Relaxed point defects in CdZn2Mg2S5 (Cm)

Each is one defect in a periodic cell, named by the atoms that it adds and removes. Nearby atoms may have rearranged, and its site needn't be the most stable one. Unless it was free, the lattice is the bulk crystal's, which may come from another functional.

One interstitial Cd atom (Cd9Mg16S40Zn16, charge +1, atomic moments summing to 0.6 μB), relaxed in r2SCAN+rVV10:
81
Lattice="-3.4223 9.8832 -6.4122 -3.4223 -9.8832 -6.4122 -13.674 0 -0.008" pbc="T T T"
Cd -6.866 0.006 -11.659
S -14.713 -2.105 -10.427
S -7.914 -2.121 -10.415
S -14.712 2.107 -10.427
S -7.913 2.126 -10.416
S -11.577 0.002 -10.326
S -18.243 0.003 -10.249
Mg -15.973 -4.029 -9.655
Mg -15.972 4.031 -9.653
Mg -9.18 -4.089 -9.638
Zn -12.533 -2.02 -9.635
Zn -5.644 -2.039 -9.599
Cd -15.771 0.001 -9.555
Zn -12.532 2.023 -9.635
Zn -5.641 2.046 -9.598
Mg -9.18 4.095 -9.639
Cd -9.208 0.003 -9.538
S -15.922 -7.737 -7.325
S -9.08 -7.747 -7.316
S -12.518 -2.108 -7.308
S -5.691 -2.088 -7.299
S -12.517 2.112 -7.308
S -5.69 2.095 -7.298
S -15.922 7.739 -7.327
S -9.079 7.751 -7.317
S -12.622 -5.844 -7.215
S -5.84 -5.744 -7.248
S -16.045 -4.016 -7.206
S -9.233 -4.021 -7.206
S -16.043 4.018 -7.205
S -9.231 4.025 -7.208
S -12.622 5.847 -7.215
S -5.84 5.751 -7.245
S -9.009 0.002 -7.057
S -15.811 0.002 -7.037
Mg -4.609 -7.659 -6.574
Mg -4.606 7.666 -6.57
Zn -14.831 -5.876 -6.46
Zn -14.831 5.879 -6.46
Mg -11.345 -7.768 -6.444
Zn -8.037 -5.874 -6.434
Zn -11.442 -3.975 -6.436
Zn -4.578 -3.934 -6.443
Mg -14.777 -2.09 -6.414
Mg -7.963 -2.094 -6.437
Cd -11.465 0.002 -6.414
Cd -4.59 0.003 -6.437
Mg -14.776 2.093 -6.412
Mg -7.962 2.098 -6.438
Zn -4.576 3.942 -6.441
Zn -11.439 3.98 -6.438
Zn -8.037 5.878 -6.432
Mg -11.343 7.771 -6.445
S -14.818 -6.014 -4.12
S -7.999 -6.009 -4.106
S -11.414 -3.877 -4.106
S -4.581 -3.858 -4.114
S -11.413 3.881 -4.107
S -4.582 3.864 -4.113
S -14.819 6.02 -4.12
S -7.999 6.013 -4.104
S -14.722 -2.102 -3.98
S -7.877 -2.109 -4.014
S -14.721 2.106 -3.978
S -7.878 2.112 -4.014
S -11.532 0.002 -3.875
S -4.717 0.003 -3.901
Mg -2.314 -4.05 -3.278
Mg -9.148 -4.03 -3.25
Cd -9.058 0.001 -3.308
Cd -2.267 0.002 -3.295
Mg -2.314 4.055 -3.28
Zn -12.518 -2.019 -3.246
Zn -5.693 -2.001 -3.23
Zn -12.516 2.023 -3.245
Zn -5.695 2.007 -3.23
Mg -9.147 4.033 -3.25
S -8.858 0.001 -0.761
S -2.183 0.003 -0.721
Cd -11.228 -0.001 -0.165
Cd -4.636 0.002 -0.042

One interstitial Zn atom (Cd8Mg16S40Zn17, charge +2), relaxed in r2SCAN+rVV10:
81
Lattice="-3.4223 9.8832 -6.4122 -3.4223 -9.8832 -6.4122 -13.674 0 -0.008" pbc="T T T"
Cd -18.186 0.001 -12.807
Zn -13.931 0 -11.398
S -7.931 -2.099 -10.408
S -14.73 -2.01 -10.43
S -11.715 -0.001 -10.427
S -14.726 2.01 -10.429
S -7.931 2.099 -10.407
S -18.468 -0.001 -10.29
Cd -9.066 -0.001 -9.661
Mg -16.036 -4.051 -9.637
Mg -9.134 -4.052 -9.616
Zn -5.755 -2.029 -9.588
Zn -5.755 2.027 -9.59
Mg -16.035 4.05 -9.637
Mg -9.133 4.052 -9.616
Zn -12.493 -2.092 -9.547
Zn -12.479 2.089 -9.546
Cd -16.167 0.002 -9.396
S -15.861 -7.788 -7.276
S -9.091 -7.756 -7.267
S -12.516 -2.077 -7.261
S -5.697 -2.103 -7.267
S -12.514 2.078 -7.26
S -5.698 2.103 -7.268
S -15.861 7.789 -7.275
S -9.091 7.758 -7.268
S -5.765 -5.846 -7.177
S -12.686 -5.734 -7.232
S -16.06 -4.008 -7.204
S -9.197 -4.035 -7.167
S -16.059 4.009 -7.203
S -9.196 4.038 -7.167
S -12.686 5.734 -7.231
S -5.765 5.845 -7.176
S -9.033 0 -7.136
S -15.846 0 -6.964
Mg -11.39 -7.578 -6.537
Mg -11.39 7.579 -6.541
Mg -4.481 -7.78 -6.431
Zn -14.881 -5.874 -6.416
Zn -7.968 -5.891 -6.423
Zn -4.6 -3.963 -6.407
Zn -11.406 -3.942 -6.421
Mg -14.786 -2.105 -6.379
Mg -7.971 -2.064 -6.407
Mg -14.786 2.105 -6.38
Mg -7.972 2.065 -6.409
Zn -11.405 3.943 -6.42
Zn -4.6 3.963 -6.408
Zn -14.882 5.876 -6.416
Zn -7.968 5.894 -6.421
Mg -4.482 7.781 -6.432
Cd -11.418 0 -6.332
Cd -4.651 0 -6.347
S -14.857 -6.031 -4.086
S -7.98 -6.01 -4.082
S -11.426 -3.901 -4.089
S -4.563 -3.864 -4.072
S -11.426 3.9 -4.088
S -4.564 3.864 -4.072
S -14.857 6.03 -4.086
S -7.983 6.011 -4.08
S -14.683 -2.106 -3.96
S -7.879 -2.093 -3.954
S -14.683 2.105 -3.961
S -7.879 2.092 -3.956
S -11.469 -0.002 -3.799
S -4.684 0.001 -3.812
Mg -9.154 -4.043 -3.264
Mg -9.153 4.04 -3.264
Mg -2.295 -4.029 -3.208
Zn -12.497 -2.015 -3.19
Zn -5.675 -2.018 -3.208
Cd -9.016 0 -3.173
Cd -2.203 0 -3.247
Zn -12.496 2.013 -3.191
Zn -5.675 2.02 -3.208
Mg -2.296 4.028 -3.21
S -2.052 0.001 -0.699
S -8.768 0 -0.514
Cd -4.458 0.002 -0.218

One interstitial Zn atom (Cd8Mg16S40Zn17, charge +1, atomic moments summing to 0.6 μB), loosely relaxed in r2SCAN+rVV10:
81
Lattice="-3.4223 9.8832 -6.4122 -3.4223 -9.8832 -6.4122 -13.674 0 -0.008" pbc="T T T"
Zn -13.788 0 -11.451
S -7.899 -2.103 -10.398
S -14.715 -2.033 -10.405
S -14.716 2.033 -10.405
S -7.898 2.102 -10.397
S -18.44 0 -10.31
S -11.5 0 -10.243
Mg -16 -4.045 -9.634
Mg -9.135 -4.039 -9.62
Zn -12.467 -2.054 -9.555
Zn -5.723 -2.018 -9.602
Cd -8.999 0 -9.57
Zn -5.723 2.018 -9.602
Zn -12.467 2.053 -9.555
Mg -16 4.044 -9.634
Mg -9.135 4.039 -9.62
Cd -16.102 -0.001 -9.473
S -15.933 -7.762 -7.286
S -9.077 -7.712 -7.307
S -12.523 -2.098 -7.257
S -5.681 -2.106 -7.277
S -12.523 2.098 -7.257
S -5.681 2.107 -7.277
S -9.076 7.712 -7.308
S -15.933 7.763 -7.286
S -12.661 -5.795 -7.197
S -5.765 -5.834 -7.179
S -16.045 -4.018 -7.197
S -9.204 -4.019 -7.17
S -16.045 4.019 -7.196
S -9.203 4.02 -7.17
S -12.66 5.796 -7.197
S -5.765 5.835 -7.179
S -15.846 0 -7.01
S -8.984 0 -7.046
Mg -11.386 -7.708 -6.529
Mg -11.385 7.709 -6.53
Mg -4.536 -7.797 -6.418
Zn -14.873 -5.893 -6.414
Zn -7.971 -5.873 -6.429
Zn -11.415 -3.962 -6.417
Zn -4.582 -3.964 -6.412
Mg -14.795 -2.093 -6.388
Mg -7.945 -2.083 -6.391
Cd -11.418 0 -6.39
Cd -4.636 0 -6.373
Mg -14.795 2.094 -6.388
Mg -7.945 2.083 -6.391
Zn -11.415 3.963 -6.417
Zn -4.582 3.964 -6.412
Zn -14.873 5.894 -6.413
Zn -7.971 5.873 -6.429
Mg -4.536 7.798 -6.419
S -14.834 -6.026 -4.08
S -7.985 -6.008 -4.083
S -11.418 -3.882 -4.081
S -4.562 -3.879 -4.08
S -11.418 3.881 -4.081
S -4.562 3.878 -4.08
S -14.834 6.026 -4.08
S -7.985 6.008 -4.083
S -14.716 -2.097 -3.967
S -7.881 -2.098 -3.954
S -14.716 2.097 -3.967
S -7.882 2.097 -3.954
S -11.53 0 -3.855
S -4.699 0 -3.845
Mg -9.146 -4.038 -3.233
Mg -2.297 -4.036 -3.213
Zn -12.526 -2.008 -3.202
Zn -5.674 -2.025 -3.221
Cd -9.081 0 -3.219
Cd -2.24 0 -3.213
Zn -12.526 2.008 -3.202
Zn -5.674 2.025 -3.221
Mg -9.146 4.038 -3.234
Mg -2.297 4.036 -3.213
S -2.15 0 -0.671
S -8.982 0 -0.643
Cd -4.574 0 -0.088
Cd -11.449 0 -0.027

S in place of one Mg atom (Cd8Mg15S41Zn16, charge +2), loosely relaxed in r2SCAN+rVV10:
80
Lattice="-3.4223 9.8832 -6.4122 -3.4223 -9.8832 -6.4122 -13.674 0 -0.008" pbc="T T T"
S -14.736 -2.156 -10.381
S -7.894 -2.096 -10.413
S -14.722 2.07 -10.361
S -7.883 2.102 -10.408
S -18.381 -0.011 -10.268
S -11.529 0.001 -10.272
Cd -15.925 -0.05 -9.832
Zn -12.554 -1.982 -9.7
Cd -9.061 0.006 -9.653
Mg -16.022 -4.094 -9.643
Mg -9.143 -4.024 -9.631
Zn -5.711 -2.026 -9.643
Zn -12.509 2.016 -9.639
Zn -5.702 2.011 -9.632
Mg -15.985 4.005 -9.615
Mg -9.144 4.031 -9.634
S -15.948 -7.816 -7.273
S -9.133 -7.778 -7.292
S -5.685 -2.165 -7.312
S -12.47 2.139 -7.311
S -5.607 2.085 -7.298
S -5.774 5.855 -7.274
S -15.977 7.736 -7.345
S -9.092 7.777 -7.273
S -5.868 -5.885 -7.206
S -12.651 -5.836 -7.191
S -16.167 -4.203 -7.217
S -9.266 -4.004 -7.181
S -12.538 -1.981 -7.21
S -16.038 3.984 -7.179
S -9.169 4.041 -7.182
S -12.624 5.844 -7.195
S -8.938 0.001 -7.118
S -15.662 -0.147 -7.01
Zn -14.842 5.88 -6.457
Cd -8.028 -9.869 -6.415
Mg -11.398 -7.797 -6.408
Mg -4.559 -7.795 -6.429
Zn -14.861 -5.947 -6.424
Zn -8.065 -5.911 -6.422
Zn -4.657 -4.056 -6.416
Zn -11.451 -4.031 -6.385
Mg -7.956 -2.092 -6.409
S -14.702 -1.907 -6.394
Cd -4.739 -0.072 -6.381
Cd -11.301 0.153 -6.364
Mg -7.907 2.09 -6.435
Mg -14.667 2.168 -6.367
Zn -11.382 4.01 -6.425
Zn -4.59 3.997 -6.431
Zn -7.984 5.92 -6.43
Mg -11.37 7.783 -6.427
Mg -4.558 7.78 -6.416
Cd -14.888 9.835 -6.416
S -14.668 -1.95 -4.216
S -14.812 -6.021 -4.092
S -7.997 -6.009 -4.089
S -11.425 -3.89 -4.072
S -4.599 -3.854 -4.091
S -11.399 3.856 -4.093
S -4.594 3.879 -4.098
S -14.845 6.023 -4.127
S -7.994 6.037 -4.064
S -7.887 -2.08 -3.98
S -14.697 2.128 -3.971
S -7.88 2.095 -4.001
S -11.488 0.039 -3.862
S -4.707 -0.004 -3.878
Mg -2.332 -4.067 -3.324
Mg -9.12 -4.031 -3.226
Zn -12.349 -1.975 -3.216
Zn -5.708 -2.016 -3.182
Cd -9.027 0.017 -3.161
Cd -2.316 0.153 -3.175
Zn -12.505 2.031 -3.173
Zn -5.705 2.028 -3.21
Mg -9.13 4.031 -3.239
Mg -2.327 4.068 -3.236
S -2.16 -0.022 -0.693
S -9.015 -0.011 -0.624

S in place of one Mg atom (Cd8Mg15S41Zn16, charge -2), relaxed in r2SCAN+rVV10:
80
Lattice="-3.4223 9.8832 -6.4122 -3.4223 -9.8832 -6.4122 -13.674 0 -0.008" pbc="T T T"
Cd -18.287 -0.074 -12.76
S -14.72 -2.138 -10.385
S -7.869 -2.135 -10.398
S -7.888 2.069 -10.443
S -11.478 -0.029 -10.285
S -14.748 1.94 -10.298
S -18.432 -0.025 -10.241
Zn -12.541 -1.993 -9.671
Zn -12.578 1.964 -9.689
Zn -5.672 2.056 -9.658
Mg -16.034 -4.022 -9.589
Mg -9.158 -4.027 -9.616
Cd -15.965 -0.066 -9.627
Cd -9.029 -0.028 -9.65
Mg -9.124 3.986 -9.633
Zn -5.664 -2.079 -9.546
S -5.792 -5.87 -7.399
Zn -14.901 5.67 -7.402
S -15.948 7.766 -7.397
S -12.572 -2.047 -7.347
S -12.521 2.142 -7.322
S -5.751 2.074 -7.288
S -9.104 7.753 -7.265
S -15.909 -7.803 -7.231
S -9.157 -7.806 -7.23
S -9.204 -4.061 -7.182
S -5.714 -2.13 -7.21
S -9.213 3.997 -7.173
S -5.821 5.829 -7.178
S -12.548 5.871 -7.185
S -12.621 -5.832 -7.125
S -16.05 -4.088 -7.141
S -15.891 -0.059 -7.067
S -9.009 -0.046 -7.093
Mg -4.56 -7.767 -6.484
Zn -7.933 -5.953 -6.495
Zn -4.635 -4.062 -6.459
Zn -11.455 -3.919 -6.542
Cd -11.452 0.043 -6.46
S -16.096 3.961 -6.508
Mg -14.835 -2.118 -6.424
Mg -7.981 -2.119 -6.366
Cd -4.64 0.002 -6.386
Mg -14.779 1.984 -6.412
Mg -7.991 2.037 -6.387
Zn -4.708 3.927 -6.369
Zn -11.444 3.985 -6.397
Zn -8.029 5.876 -6.4
Mg -4.51 7.745 -6.42
Mg -11.389 7.822 -6.387
Cd -8.017 9.868 -6.406
Mg -11.412 -7.794 -6.253
Zn -14.86 -5.938 -6.264
S -11.254 -3.18 -4.321
S -7.931 -6.09 -4.145
S -4.561 -3.924 -4.086
S -11.412 3.917 -4.053
S -8.013 5.984 -4.055
S -14.758 6.137 -4.108
S -14.741 -6.053 -4.003
S -14.827 -2.085 -3.995
S -7.969 2.032 -3.956
S -4.735 3.823 -4.003
S -7.861 -2.162 -3.941
S -11.523 0.168 -3.92
S -14.676 1.996 -3.945
S -4.76 -0.012 -3.836
Mg -2.289 4.088 -3.778
S -11.487 -4.967 -3.26
Mg -9.131 -4.174 -3.219
Mg -2.257 -4.141 -3.237
Zn -5.673 -2.071 -3.197
Zn -12.698 -1.699 -3.243
Cd -9.111 -0.104 -3.178
Cd -2.32 0.009 -3.17
Mg -9.155 4.006 -3.162
Zn -5.794 1.968 -3.134
Zn -12.52 2.099 -3.135
S -9.013 0.013 -0.655
S -2.147 -0.033 -0.641

S in place of one Mg atom (Cd8Mg15S41Zn16, charge -4), loosely relaxed in r2SCAN+rVV10:
80
Lattice="-3.4223 9.8832 -6.4122 -3.4223 -9.8832 -6.4122 -13.674 0 -0.008" pbc="T T T"
Cd -18.137 -0.127 -12.672
S -7.853 -2.075 -10.635
S -7.832 2.149 -10.458
S -14.775 2.061 -10.363
S -14.718 -2.133 -10.327
S -11.54 0.034 -10.301
S -18.306 0.021 -10.17
Cd -9.02 0.003 -9.815
Mg -9.182 4.051 -9.799
Mg -9.064 -3.976 -9.703
Zn -5.726 -1.979 -9.674
Zn -12.481 -2.001 -9.557
Zn -12.584 1.994 -9.557
Zn -5.675 2.049 -9.58
Mg -15.996 4.052 -9.628
Mg -15.992 -4.063 -9.49
Cd -15.869 -0.051 -9.367
S -17.117 -5.389 -7.861
S -9.36 -7.818 -7.318
S -5.593 -2.115 -7.316
S -12.551 -2.007 -7.298
S -9.186 4.032 -7.29
S -5.78 5.778 -7.289
S -15.741 7.743 -7.257
S -9.048 7.793 -7.268
S -15.696 -7.993 -7.211
S -12.678 -5.794 -7.219
S -9.291 -3.973 -7.23
S -8.883 -0.024 -7.219
S -12.489 2.106 -7.242
S -5.636 2.127 -7.245
S -16.009 4.04 -7.184
S -12.555 5.841 -7.186
S -6.25 -5.944 -7.023
Mg -4.525 7.877 -6.963
S -15.737 0 -6.912
Mg -4.403 -7.483 -6.565
Zn -15.007 -5.599 -6.502
Zn -11.528 -3.853 -6.498
Mg -7.869 -2.133 -6.461
Cd -11.329 -0.049 -6.498
Mg -7.933 2.086 -6.513
Zn -7.919 5.883 -6.489
Cd -8.023 -9.774 -6.438
Mg -11.574 -7.787 -6.376
Zn -8.35 -5.966 -6.38
Zn -4.004 -3.646 -6.439
Cd -4.479 0.015 -6.443
Mg -14.79 2.085 -6.376
Zn -11.358 3.962 -6.429
Zn -4.575 4.039 -6.372
Zn -14.783 5.867 -6.403
Mg -11.3 7.755 -6.341
S -15.39 -3.303 -6.227
S -14.792 -6.068 -4.094
S -11.448 -3.836 -4.108
S -4.616 -3.83 -4.102
S -7.877 2.133 -4.066
S -11.35 3.892 -4.103
S -7.947 6.033 -4.127
S -14.807 6.098 -4.135
S -8.135 -5.999 -4.017
S -7.874 -2.068 -4.009
S -14.652 2.198 -3.956
S -4.441 3.902 -4.024
S -11.448 0.055 -3.939
S -4.731 0.057 -3.866
Mg -2.162 -3.851 -3.827
Mg -9.187 -3.97 -3.219
Zn -5.661 -1.987 -3.196
Zn -12.433 -1.914 -3.186
Cd -9.04 0.046 -3.205
Zn -5.687 2.099 -3.235
Mg -9.099 4.073 -3.238
S -14.701 -1.866 -3.146
Cd -2.306 0.245 -3.134
Zn -12.469 2.028 -3.104
Mg -2.101 4.149 -2.911
S -8.901 -0.08 -0.679
S -2.163 0.233 -0.545

S in place of one Mg atom (Cd8Mg15S41Zn16, charge +1, atomic moments summing to 0.7 μB), relaxed in r2SCAN+rVV10:
80
Lattice="-3.4223 9.8832 -6.4122 -3.4223 -9.8832 -6.4122 -13.674 0 -0.008" pbc="T T T"
S -14.698 -2.135 -10.38
S -7.886 -2.098 -10.412
S -7.868 2.097 -10.41
S -18.355 -0.001 -10.256
S -11.523 -0.004 -10.304
S -14.741 2.045 -10.342
Zn -12.482 -2.031 -9.667
Cd -15.906 -0.082 -9.69
Mg -9.153 4.021 -9.66
Mg -15.988 -4.064 -9.635
Mg -9.135 -4.036 -9.636
Zn -5.703 -2.01 -9.633
Cd -9.073 0.005 -9.647
Zn -12.522 1.986 -9.625
Zn -5.684 2.026 -9.634
Mg -15.98 4.016 -9.636
S -12.34 -2.119 -7.365
S -15.971 7.755 -7.358
S -15.91 -7.828 -7.277
S -9.123 -7.783 -7.285
S -5.681 -2.168 -7.308
S -12.47 2.086 -7.296
S -5.645 2.12 -7.3
S -5.765 5.857 -7.273
S -9.096 7.761 -7.287
S -12.608 -5.889 -7.187
S -5.824 -5.89 -7.195
S -16.11 -4.197 -7.229
S -9.194 -4.063 -7.19
S -16.034 4.012 -7.191
S -9.192 4.037 -7.213
S -12.618 5.828 -7.203
S -8.91 0.002 -7.119
S -15.867 0.014 -6.885
Zn -11.414 -4.021 -6.454
Cd -11.338 -0.013 -6.463
Zn -14.836 5.904 -6.468
Zn -7.983 5.898 -6.46
Mg -11.384 -7.838 -6.389
Mg -4.516 -7.797 -6.428
Zn -14.825 -5.937 -6.444
Zn -8.02 -5.932 -6.412
Zn -4.589 -4.044 -6.443
Mg -7.958 -2.111 -6.433
Cd -4.812 -0.043 -6.367
Mg -7.936 2.102 -6.44
Mg -14.678 2.187 -6.363
Zn -11.398 3.97 -6.428
Zn -4.58 3.998 -6.427
Mg -11.367 7.769 -6.415
Mg -4.55 7.788 -6.42
Cd -14.854 9.831 -6.404
S -14.864 -1.687 -6.192
S -14.815 -5.999 -4.098
S -8.016 -6.026 -4.078
S -11.446 -3.876 -4.108
S -4.61 -3.862 -4.106
S -14.793 -1.877 -4.07
S -11.397 3.863 -4.095
S -4.573 3.867 -4.094
S -14.825 6.045 -4.131
S -7.965 5.988 -4.123
S -7.906 -2.095 -3.999
S -7.899 2.093 -4.007
S -14.685 2.156 -3.958
S -11.507 0.03 -3.924
S -4.76 0.004 -3.854
Mg -2.345 -4.045 -3.322
Zn -12.418 -1.96 -3.256
Mg -9.154 -4.035 -3.242
Zn -5.732 -2.03 -3.191
Cd -9.062 0.004 -3.2
Zn -12.484 2.017 -3.183
Zn -5.735 2.04 -3.2
Mg -9.13 4.033 -3.226
Mg -2.306 4.094 -3.224
Cd -2.382 0.245 -3.128
S -8.998 -0.037 -0.66
S -2.161 -0.005 -0.66
Cd -4.614 -0.002 -0.01

S in place of one Mg atom (Cd8Mg15S41Zn16, charge -1, atomic moments summing to 0.7 μB), loosely relaxed in r2SCAN+rVV10:
80
Lattice="-3.4223 9.8832 -6.4122 -3.4223 -9.8832 -6.4122 -13.674 0 -0.008" pbc="T T T"
Cd -18.297 -0.002 -12.81
S -14.76 -2.08 -10.405
S -7.886 -2.123 -10.416
S -14.669 1.997 -10.387
S -7.912 2.048 -10.401
S -11.488 -0.051 -10.307
S -18.415 -0.016 -10.276
S -14.946 4.586 -9.816
Mg -9.153 -4.048 -9.663
Zn -12.565 -2.008 -9.68
Zn -12.505 1.947 -9.659
Zn -5.694 2.056 -9.651
Mg -15.984 -4.027 -9.634
Zn -5.708 -2.017 -9.589
Cd -15.972 0.02 -9.604
Cd -9.059 -0.043 -9.601
Mg -9.116 4.011 -9.642
S -12.568 -2.055 -7.354
S -15.945 -7.77 -7.282
S -9.126 -7.78 -7.284
S -5.715 -2.124 -7.256
S -12.516 2.119 -7.313
S -5.715 2.112 -7.29
S -15.934 7.759 -7.295
S -9.106 7.762 -7.275
S -5.783 -5.856 -7.22
S -12.649 -5.842 -7.173
S -9.204 -4.06 -7.218
S -16.055 -4.048 -7.189
S -9.221 4.017 -7.185
S -5.806 5.834 -7.175
S -15.865 -0.013 -7.066
S -9.004 -0.043 -7.058
S -16.062 4.018 -7.092
S -12.631 5.869 -7.134
Zn -11.462 -3.943 -6.61
Mg -14.808 2.09 -6.456
Mg -11.398 -7.786 -6.372
Mg -4.548 -7.809 -6.422
Zn -7.991 -5.932 -6.437
Zn -4.594 -3.986 -6.413
Mg -14.823 -2.094 -6.425
Mg -7.977 -2.128 -6.356
Cd -11.453 0.021 -6.427
Cd -4.637 0.011 -6.424
Mg -7.97 2.061 -6.416
Zn -11.444 3.982 -6.419
Zn -4.575 3.96 -6.419
Zn -14.875 5.846 -6.4
Zn -8.016 5.887 -6.422
Mg -11.386 7.828 -6.421
Mg -4.545 7.784 -6.441
Zn -14.887 -5.916 -6.307
S -11.268 -3.393 -4.312
S -14.789 -6.061 -4.054
S -7.946 -6.071 -4.104
S -4.549 -3.89 -4.07
S -4.618 3.835 -4.06
S -11.427 3.876 -4.077
S -14.837 6.021 -4.052
S -8.02 5.982 -4.074
S -14.78 -2.099 -3.988
S -7.928 2.046 -3.98
S -14.73 2.065 -4.002
S -7.896 -2.197 -3.926
S -4.749 -0.024 -3.875
S -11.547 0.062 -3.885
Mg -2.318 4.014 -3.28
Mg -9.211 -4.201 -3.162
Mg -2.249 -4.136 -3.227
Zn -5.703 -2.051 -3.201
Zn -12.646 -1.861 -3.175
Cd -9.09 -0.086 -3.215
Cd -2.3 0.003 -3.231
Zn -12.558 2.04 -3.189
Zn -5.735 1.982 -3.199
Mg -9.16 3.996 -3.205
S -9.017 0.017 -0.68
S -2.163 -0.009 -0.693
Cd -4.599 -0.001 -0.017

S in place of one Mg atom (Cd8Mg15S41Zn16, charge -3, atomic moments summing to 0.7 μB), loosely relaxed in r2SCAN+rVV10:
80
Lattice="-3.4223 9.8832 -6.4122 -3.4223 -9.8832 -6.4122 -13.674 0 -0.008" pbc="T T T"
Cd -18.151 -0.121 -12.689
S -7.857 -2.073 -10.661
S -7.834 2.13 -10.451
S -14.717 -2.097 -10.356
S -14.766 2.056 -10.377
S -11.534 0.019 -10.298
S -18.301 -0.004 -10.182
Cd -9.023 -0.016 -9.797
Mg -15.986 -4.065 -9.727
Mg -9.072 -3.958 -9.717
Zn -5.748 -1.984 -9.679
Mg -9.189 3.999 -9.714
Zn -12.572 1.994 -9.602
Zn -5.675 2.006 -9.588
Mg -15.973 4.042 -9.639
Zn -12.492 -2.003 -9.546
Cd -15.867 -0.034 -9.36
S -16.774 -5.126 -7.747
S -9.262 -7.77 -7.305
S -12.597 -2.056 -7.283
S -5.633 -2.074 -7.317
S -12.506 2.105 -7.281
S -5.659 2.125 -7.252
S -5.794 5.791 -7.306
S -15.751 7.741 -7.279
S -9.057 7.799 -7.26
S -15.735 -7.985 -7.22
S -12.655 -5.785 -7.202
S -9.246 -3.972 -7.244
S -8.935 -0.012 -7.21
S -16.018 4.026 -7.196
S -9.177 4.027 -7.246
S -12.56 5.838 -7.18
S -6.049 -5.826 -7.065
Mg -4.52 7.88 -6.994
S -15.729 -0.001 -6.9
Mg -4.391 -7.544 -6.537
Zn -11.476 -3.851 -6.49
Cd -11.393 -0.062 -6.52
Mg -7.946 2.068 -6.474
Zn -11.369 3.938 -6.457
Zn -7.936 5.898 -6.471
Cd -8.015 -9.792 -6.427
Mg -11.501 -7.775 -6.389
Zn -8.191 -5.919 -6.421
Zn -14.885 -5.626 -6.412
Mg -7.904 -2.09 -6.448
Cd -4.474 0.032 -6.444
Mg -14.783 2.09 -6.368
Zn -4.579 4.029 -6.412
Zn -14.802 5.855 -6.431
Mg -11.316 7.784 -6.367
Zn -4.217 -3.655 -6.341
S -15.528 -3.26 -6.025
S -14.793 -6.083 -4.07
S -8.09 -6.009 -4.055
S -11.423 -3.851 -4.108
S -11.341 3.85 -4.135
S -4.491 3.899 -4.06
S -7.954 6.037 -4.117
S -14.85 6.061 -4.142
S -4.69 -3.857 -4.025
S -7.903 -2.057 -4.003
S -11.468 0.041 -3.96
S -7.88 2.131 -4.033
S -4.731 0.043 -3.872
S -14.64 2.225 -3.927
Mg -2.264 -3.946 -3.591
S -14.697 -1.901 -3.274
Mg -9.162 -3.992 -3.221
Zn -5.709 -1.97 -3.178
Zn -12.421 -1.933 -3.203
Cd -9.071 0.049 -3.207
Cd -2.294 0.222 -3.184
Zn -5.69 2.074 -3.228
Mg -9.106 4.077 -3.233
Zn -12.448 2.006 -3.109
Mg -2.208 4.132 -3.026
S -8.91 -0.041 -0.685
S -2.166 0.215 -0.601

S in place of one Cd atom (Cd7Mg16S41Zn16, charge +2), loosely relaxed in r2SCAN+rVV10:
80
Lattice="-3.4223 9.8832 -6.4122 -3.4223 -9.8832 -6.4122 -13.674 0 -0.008" pbc="T T T"
Cd -11.415 -0.003 -12.802
S -18.188 0.015 -12.738
S -18.277 0.009 -10.624
S -14.719 -2.112 -10.405
S -7.9 -2.075 -10.423
S -14.715 2.112 -10.402
S -7.896 2.073 -10.421
S -11.533 -0.002 -10.273
Zn -5.761 -2.187 -9.665
Zn -5.756 2.175 -9.659
Mg -15.958 -4.055 -9.614
Mg -9.141 -4.039 -9.643
Zn -12.509 -2.012 -9.618
Cd -15.767 0.001 -9.604
Cd -9.097 -0.001 -9.575
Zn -12.506 2.008 -9.615
Mg -9.14 4.036 -9.643
Mg -15.957 4.052 -9.608
S -5.661 -2.079 -7.364
S -5.663 2.076 -7.358
S -9.148 -7.815 -7.287
S -15.866 -7.698 -7.254
S -12.524 -2.115 -7.292
S -12.522 2.111 -7.289
S -15.891 7.678 -7.262
S -9.156 7.813 -7.286
S -5.799 -5.852 -7.193
S -12.613 -5.802 -7.206
S -16.064 -4.014 -7.177
S -9.186 -4.043 -7.188
S -16.065 3.998 -7.172
S -9.19 4.038 -7.188
S -12.62 5.8 -7.205
S -5.809 5.845 -7.192
S -15.849 -0.004 -7.109
S -9.001 -0.002 -7.043
Mg -4.543 -7.802 -6.44
Mg -11.391 -7.698 -6.39
Zn -8.024 -5.937 -6.425
Zn -14.792 -5.803 -6.409
Zn -4.619 -3.969 -6.431
Zn -11.395 -3.946 -6.419
Mg -14.784 -2.076 -6.403
Mg -7.936 -2.089 -6.429
Cd -11.461 -0.003 -6.439
Cd -4.596 -0.001 -6.394
Mg -14.782 2.065 -6.398
Mg -7.938 2.086 -6.427
Zn -11.398 3.945 -6.42
Zn -4.62 3.967 -6.43
Zn -14.808 5.805 -6.42
Zn -8.033 5.933 -6.424
Mg -11.403 7.703 -6.394
Mg -4.548 7.791 -6.443
S -14.798 -5.96 -4.088
S -7.984 -6.03 -4.091
S -11.398 -3.865 -4.077
S -4.598 -3.852 -4.094
S -4.596 3.85 -4.092
S -11.399 3.857 -4.076
S -14.797 5.957 -4.094
S -7.986 6.025 -4.091
S -14.702 -2.085 -3.966
S -7.889 -2.085 -3.968
S -14.7 2.077 -3.959
S -7.889 2.081 -3.967
S -11.587 -0.009 -3.872
S -4.694 -0.002 -3.881
Cd -9.145 -0.002 -3.437
Mg -9.125 -4.055 -3.243
Mg -2.326 -3.995 -3.227
Zn -12.514 -2.028 -3.191
Zn -5.69 -1.991 -3.205
Cd -2.251 -0.006 -3.207
Zn -12.508 2.01 -3.204
Zn -5.689 1.989 -3.206
Mg -9.125 4.049 -3.244
Mg -2.323 3.993 -3.229
S -2.144 -0.003 -0.679
S -9.331 0.013 -0.558
